Relaxed structures: Al0.0625Ga0.9375N/Al0.6875Ga0.3125N on GaN(10−10)

Each layer is strained to the substrate's lattice, and an alloy is one quasirandom cell.

A superlattice of the two layers (Al24Ga40N64), relaxed in r2SCAN:
128
Lattice="10.362 0 0 0 6.364 0 0 0 21.6795" pbc="T T T"
N 0.696 1.55 0.899
Ga 3.878 1.583 0.9
N 5.841 1.587 0.875
Ga 9.082 1.581 0.912
N 0.673 4.811 0.95
Ga 3.89 4.78 0.915
N 5.851 4.776 0.881
Ga 9.069 4.781 0.919
Al 1.296 0.005 1.83
N 3.198 0 1.823
Ga 6.48 0.003 1.814
N 8.432 0.003 1.839
Ga 1.297 3.177 1.819
N 3.254 3.181 1.82
Ga 6.478 3.178 1.807
N 8.44 3.177 1.82
N 0.682 0.003 3.621
N 5.836 0 3.649
N 5.847 3.181 3.648
Ga 3.882 0 3.651
Ga 9.084 0.001 3.662
N 0.66 3.179 3.657
Ga 3.892 3.181 3.656
Ga 9.071 3.181 3.657
Ga 1.301 1.591 4.576
N 3.253 1.591 4.572
Ga 6.48 1.589 4.57
N 8.437 1.589 4.574
Ga 1.3 4.773 4.571
N 3.253 4.772 4.573
Ga 6.48 4.774 4.569
N 8.438 4.774 4.573
N 0.681 1.626 6.427
Ga 3.883 1.596 6.41
N 5.837 1.593 6.407
Ga 9.083 1.594 6.405
N 0.682 4.738 6.427
Ga 3.881 4.768 6.414
N 5.836 4.771 6.407
Ga 9.083 4.77 6.405
Ga 1.3 0.001 7.321
N 3.253 0.003 7.327
Ga 6.481 0 7.323
N 8.439 0 7.313
Al 1.3 3.181 7.318
N 3.198 3.179 7.324
Ga 6.482 3.182 7.323
N 8.431 3.182 7.312
Ga 9.07 0.003 9.15
N 0.684 3.178 9.107
Ga 9.084 3.18 9.138
N 0.663 0.004 9.16
Ga 3.892 0.006 9.164
N 5.846 0.001 9.163
Ga 3.881 3.176 9.152
N 5.836 3.181 9.157
Ga 1.31 1.597 10.075
N 3.273 1.592 10.114
Ga 6.469 1.594 10.09
N 8.431 1.598 10.056
Ga 1.298 4.767 10.062
N 3.253 4.772 10.063
Ga 6.48 4.77 10.079
N 8.44 4.767 10.05
N 0.683 1.594 11.933
Al 3.876 1.594 11.903
N 5.8 1.595 11.94
Ga 9.065 1.597 11.888
N 0.69 4.771 11.922
Ga 3.881 4.77 11.898
N 5.858 4.77 11.936
Ga 9.063 4.769 11.886
N 8.351 0.002 12.744
N 3.226 0.035 12.783
Al 6.441 0.005 12.785
N 3.216 3.147 12.789
Al 1.294 3.184 12.782
Al 6.453 3.178 12.791
N 8.371 3.181 12.796
Al 1.307 6.363 12.769
N 0.613 3.225 14.553
Al 3.884 3.188 14.561
N 5.809 3.184 14.579
Al 9.042 3.188 14.558
N 0.673 6.323 14.55
Al 3.882 6.358 14.561
N 5.815 6.362 14.58
Ga 9.049 6.359 14.557
Ga 1.297 1.597 15.432
N 3.279 1.593 15.393
Al 6.449 1.594 15.44
N 8.38 1.626 15.409
N 8.363 4.739 15.415
Al 1.301 4.767 15.443
N 3.242 4.771 15.43
Al 6.437 4.771 15.448
Ga 3.887 1.589 17.243
N 5.874 1.589 17.248
Ga 9.051 1.592 17.24
N 0.698 4.771 17.244
Al 3.871 4.774 17.229
N 5.806 4.775 17.244
Ga 9.06 4.773 17.234
N 0.684 1.593 17.284
Al 1.304 3.187 18.122
N 3.228 3.22 18.123
Al 6.439 3.189 18.117
N 8.353 3.188 18.112
N 3.219 6.325 18.123
Al 1.292 6.36 18.122
Al 6.45 6.357 18.117
N 8.373 6.359 18.145
N 0.611 0.036 19.892
Al 3.886 0 19.894
N 5.811 0.001 19.908
Al 9.044 0.002 19.907
N 0.672 3.148 19.906
Al 3.884 3.18 19.9
N 5.817 3.18 19.914
Ga 9.051 3.18 19.919
N 3.222 1.587 20.727
N 3.279 4.776 20.741
Al 1.295 1.58 20.781
Al 6.453 1.586 20.77
N 8.372 1.552 20.772
Ga 1.3 4.784 20.786
Al 6.452 4.777 20.772
N 8.378 4.812 20.772
